Relaxed crystal structures

KNbSiO5 (P41), relaxed in r2SCAN:
{"group": "P4_1", "cell": {"a": 6.63, "c": 10.909}, "sites": [["K", "4a", 0.7259, 0.2523, 0.96], ["Nb", "4a", 0.2594, -0.0072, 0.0054], ["Si", "4a", 0.1555, 0.4954, 0.0007], ["O", "4a", 0.0518, 0.0514, 0.1224], ["O", "4a", 0.4616, 0.9926, 0.8666], ["O", "4a", 0.4759, 0.0154, 0.1282], ["O", "4a", 0.2897, 0.2955, 0.9757], ["O", "4a", 0.2844, 0.7002, 0.0226]]}

KNbSiO5 (P41), relaxed in LDA:
{"group": "P4_1", "cell": {"a": 6.561, "c": 10.832}, "sites": [["K", "4a", 0.7301, 0.2423, 0.96], ["Nb", "4a", 0.2603, -0.007, -0.0006], ["Si", "4a", 0.1543, 0.4949, -0.0053], ["O", "4a", 0.0511, 0.0528, 0.1169], ["O", "4a", 0.4629, 0.9953, 0.8613], ["O", "4a", 0.4794, 0.0129, 0.1218], ["O", "4a", 0.2911, 0.2945, 0.9703], ["O", "4a", 0.2842, 0.7009, 0.0161]]}

K2TiSi4O11 (I4), relaxed in r2SCAN:
{"group": "I4", "cell": {"a": 11.021, "c": 8.178}, "sites": [["K", "8c", 0.1783, 0.1769, 0.5], ["Ti", "2a", 0, 0, 0.265], ["Ti", "2a", 0, 0, 0.7874], ["Si", "8c", -0.0115, 0.3128, 0.1843], ["Si", "8c", -0.0107, 0.3117, 0.8062], ["O", "2a", 0, 0, 0.9925], ["O", "2a", 0, 0, 0.4751], ["O", "8c", 0.9426, 0.3203, -0.0051], ["O", "8c", 0.0058, 0.1805, 0.2531], ["O", "8c", 0.001, 0.178, 0.7381], ["O", "8c", 0.1156, 0.3888, 0.1963], ["O", "8c", 0.119, 0.3833, 0.7924]]}

KNbSiO5 (Imm2), relaxed in r2SCAN:
{"group": "Imm2", "cell": {"a": 5.534, "b": 20.117, "c": 8.166}, "sites": [["K", "4d", 0, 0.1825, 0.51], ["K", "2b", 0, 0.5, 0.468], ["K", "2b", 0, 0.5, 0.9813], ["Nb", "4d", 0, 0.3163, 0.243], ["Nb", "4d", 0, 0.3183, 0.7432], ["Si", "4d", 0, 0.0761, 0.2177], ["Si", "4d", 0, 0.077, 0.8221], ["O", "4d", 0, 0.0708, 0.0202], ["O", "2a", 0, 0, 0.2887], ["O", "2a", 0, 0, 0.7553], ["O", "8e", 0.2454, 0.1096, 0.2826], ["O", "8e", 0.2459, 0.11, 0.7592], ["O", "8e", 0.2508, 0.2496, 0.268], ["O", "4d", 0, 0.3194, 1.0221], ["O", "4d", 0, 0.3229, 0.523]]}

KTaSiO5 (Cm), relaxed in r2SCAN:
{"group": "Im", "cell": {"a": 20.215, "b": 5.539, "c": 7.959, "beta": 89.96}, "sites": [["K", "2a", 0.1825, 0, 0.494], ["K", "2a", 0.8153, 0, 0.494], ["K", "2a", 0.5284, 0, 0.4926], ["K", "2a", 0.4798, 0, 0.9949], ["Ta", "2a", 0.3168, 0, 0.235], ["Ta", "2a", 0.6831, 0, 0.2348], ["Ta", "2a", 0.3176, 0, 0.7342], ["Ta", "2a", 0.6821, 0, 0.737], ["Si", "2a", 0.0748, 0, 0.2019], ["Si", "2a", 0.9237, 0, 0.2001], ["Si", "2a", 0.0753, 0, 0.7963], ["Si", "2a", 0.9236, 0, 0.7972], ["O", "2a", 0.0676, 0, -0.0009], ["O", "2a", 0.9302, 0, -0.0013], ["O", "2a", -0.0009, 0, 0.2757], ["O", "2a", -0.0006, 0, 0.723], ["O", "4b", 0.109, 0.2463, 0.2613], ["O", "4b", 0.8893, 0.2446, 0.2645], ["O", "4b", 0.1095, 0.2462, 0.7374], ["O", "4b", 0.8892, 0.2441, 0.7329], ["O", "4b", 0.2492, 0.25, 0.2472], ["O", "4b", 0.7496, 0.2508, 0.2483], ["O", "2a", 0.3197, 0, -0.0014], ["O", "2a", 0.6804, 0, -0.0015], ["O", "2a", 0.3224, 0, 0.4985], ["O", "2a", 0.6747, 0, 0.4995]]}

KTaSiO5 (Cm), relaxed in PBE0:
{"group": "Im", "cell": {"a": 20.199, "b": 5.535, "c": 7.993, "beta": 89.96}, "sites": [["K", "2a", 0.1825, 0, 0.494], ["K", "2a", 0.8165, 0, 0.494], ["K", "2a", 0.5289, 0, 0.4921], ["K", "2a", 0.4795, 0, 0.9952], ["Ta", "2a", 0.3172, 0, 0.2338], ["Ta", "2a", 0.6839, 0, 0.2332], ["Ta", "2a", 0.3181, 0, 0.7324], ["Ta", "2a", 0.6829, 0, 0.7352], ["Si", "2a", 0.0756, 0, 0.2019], ["Si", "2a", 0.9242, 0, 0.2001], ["Si", "2a", 0.0761, 0, 0.7986], ["Si", "2a", 0.924, 0, 0.7994], ["O", "2a", 0.0683, 0, 0.0003], ["O", "2a", 0.9307, 0, -0.0001], ["O", "2a", -0.0003, 0, 0.275], ["O", "2a", 0.0001, 0, 0.7262], ["O", "4b", 0.1099, 0.2462, 0.2609], ["O", "4b", 0.8897, 0.2447, 0.264], ["O", "4b", 0.1104, 0.2462, 0.7404], ["O", "4b", 0.8897, 0.2442, 0.7357], ["O", "4b", 0.2498, 0.2501, 0.2484], ["O", "4b", 0.7503, 0.2507, 0.2492], ["O", "2a", 0.3206, 0, 0.0007], ["O", "2a", 0.6808, 0, 0.0003], ["O", "2a", 0.3223, 0, 0.5004], ["O", "2a", 0.6762, 0, 0.5015]]}

KNbSiO5 (Cm), relaxed in r2SCAN:
{"group": "Im", "cell": {"a": 20.169, "b": 5.533, "c": 8.156, "beta": 89.92}, "sites": [["K", "2a", 0.183, 0, 0.49], ["K", "2a", 0.8177, 0, 0.4902], ["K", "2a", 0.5301, 0, 0.4861], ["K", "2a", 0.4787, 0, 0.9906], ["Nb", "2a", 0.3181, 0, 0.2242], ["Nb", "2a", 0.6853, 0, 0.2231], ["Nb", "2a", 0.3194, 0, 0.7223], ["Nb", "2a", 0.6837, 0, 0.7257], ["Si", "2a", 0.0769, 0, 0.1989], ["Si", "2a", 0.9248, 0, 0.1968], ["Si", "2a", 0.0779, 0, 0.8015], ["Si", "2a", 0.9247, 0, 0.8017], ["O", "2a", 0.0713, 0, 0.0003], ["O", "2a", 0.9296, 0, -0.0005], ["O", "2a", 0.0007, 0, 0.2679], ["O", "2a", 0.0014, 0, 0.7336], ["O", "4b", 0.1108, 0.2459, 0.2602], ["O", "4b", 0.8909, 0.2445, 0.2632], ["O", "4b", 0.1118, 0.246, 0.7417], ["O", "4b", 0.8909, 0.2438, 0.7356], ["O", "4b", 0.2509, 0.2502, 0.248], ["O", "4b", 0.7515, 0.251, 0.2483], ["O", "2a", 0.3214, 0, 0.0024], ["O", "2a", 0.6824, 0, 0.0018], ["O", "2a", 0.3233, 0, 0.5019], ["O", "2a", 0.6776, 0, 0.5041]]}

K2Pb2Si2O7 (P-3m1), relaxed in r2SCAN:
{"group": "P-3m1", "cell": {"a": 5.665, "c": 7.606}, "sites": [["K", "2d", "1/3", "2/3", 0.4168], ["Pb", "2d", "1/3", "2/3", 0.8917], ["Si", "2c", 0, 0, 0.2185], ["O", "1a", 0, 0, 0], ["O", "6i", 0.1573, 0.8427, 0.715]]}

KTaSiO5 (Imm2), no spin, relaxed in r2SCAN:
{"group": "Imm2", "cell": {"a": 5.545, "b": 7.899, "c": 20.244}, "sites": [["K", "2a", 0, 0, 0], ["K", "2a", 0, 0, 0.2863], ["K", "2a", 0, 0, 0.6323], ["K", "2b", 0, 0.5, 0.3347], ["Ta", "4d", 0, 0.2498, 0.4978], ["Ta", "4d", 0, 0.2511, 0.1325], ["Si", "4d", 0, 0.2959, 0.7403], ["Si", "4d", 0, 0.2973, 0.8913], ["O", "2a", 0, 0, 0.1407], ["O", "2a", 0, 0, 0.4926], ["O", "2b", 0, 0.5, 0.1348], ["O", "2b", 0, 0.5, 0.4955], ["O", "2b", 0, 0.5, 0.7481], ["O", "2b", 0, 0.5, 0.8843], ["O", "4d", 0, 0.2209, 0.8158], ["O", "8e", 0.2442, 0.2335, 0.9258], ["O", "8e", 0.2461, 0.2372, 0.7059], ["O", "8e", 0.2496, 0.2506, 0.5657]]}

KTaSiO5 (Pba2), relaxed in r2SCAN:
{"group": "Pba2", "cell": {"a": 8.846, "b": 12.28, "c": 7.944}, "sites": [["K", "4c", 0.8947, 0.1514, 0.995], ["K", "4c", 0.8769, 0.1859, 0.495], ["Ta", "4c", 0.2013, 0.0688, 0.2388], ["Ta", "4c", 0.1995, 0.068, 0.7308], ["Si", "4c", 0.0713, 0.3406, 0.2035], ["Si", "4c", 0.0709, 0.3406, 0.7958], ["O", "2a", 0, 0, 0.2317], ["O", "2a", 0, 0, 0.7683], ["O", "4c", 0.1122, 0.2171, 0.2608], ["O", "4c", 0.1114, 0.2169, 0.739], ["O", "4c", 0.4065, 0.1314, 0.2753], ["O", "4c", 0.4057, 0.1317, 0.7246], ["O", "4c", 0.2927, 0.9204, 0.2579], ["O", "4c", 0.2934, 0.9202, 0.7401], ["O", "4c", 0.2096, 0.0737, 0.0013], ["O", "4c", 0.1793, 0.0634, 0.4984], ["O", "4c", 0.065, 0.3401, -0.0005]]}

KTaSiO5 (Pna21), relaxed in r2SCAN:
{"group": "Pna2_1", "cell": {"a": 13.17, "b": 6.546, "c": 10.887}, "sites": [["K", "4a", 0.3709, 0.7739, 0.688], ["K", "4a", 0.1094, 0.7047, 0.93], ["Ta", "4a", 0.3827, 0.4976, 0.9849], ["Ta", "4a", 0.2452, 0.2569, 0.7357], ["Si", "4a", 0.4969, 0.3318, 0.7317], ["Si", "4a", 0.1817, 0.5, 0.4804], ["O", "4a", 0.4845, 0.4865, 0.8469], ["O", "4a", 0.5084, 0.4687, 0.6067], ["O", "4a", 0.3953, 0.1945, 0.7129], ["O", "4a", 0.5984, 0.1936, 0.7513], ["O", "4a", 0.2224, 0.9652, 0.354], ["O", "4a", 0.2207, 0.0457, 0.6059], ["O", "4a", 0.1117, 0.3021, 0.4515], ["O", "4a", 0.113, 0.7014, 0.5058], ["O", "4a", 0.2552, 0.5388, 0.3616], ["O", "4a", 0.2545, 0.4574, 0.5984]]}

KTaSiO5 (P41), relaxed in r2SCAN:
{"group": "P4_1", "cell": {"a": 6.622, "c": 10.89}, "sites": [["K", "4a", 0.7266, 0.2529, 0.96], ["Ta", "4a", 0.2584, 0.993, 0.0059], ["Si", "4a", 0.1555, 0.4962, 0.0023], ["O", "4a", 0.0504, 0.0501, 0.1266], ["O", "4a", 0.4617, 0.992, 0.8691], ["O", "4a", 0.4751, 0.0152, 0.1302], ["O", "4a", 0.2888, 0.2949, 0.9781], ["O", "4a", 0.2853, 0.7002, 0.0252]]}
